Relaxed structures from a DFT study of the gas-phase silylation MoO2Br2 + Si2H6 → MoO2(SiH3)Br + SiH3Br

They can include metastable forms and fragments. Learned potentials proposed many of the starting structures.

A free molecule (1 Br, 3 H, 1 Mo, 2 O and 1 Si atoms, singlet), relaxed in ωB97X-D3(BJ):
8
pbc="F F F"
Mo 0.575 0.85 -0.761
Br -1.001 2.618 -1.065
O 1.965 1.223 0.078
O 0.957 -0.053 -2.106
Si -0.47 -0.916 0.751
H -1.703 -1.424 0.094
H 0.494 -2.022 0.963
H -0.817 -0.276 2.046
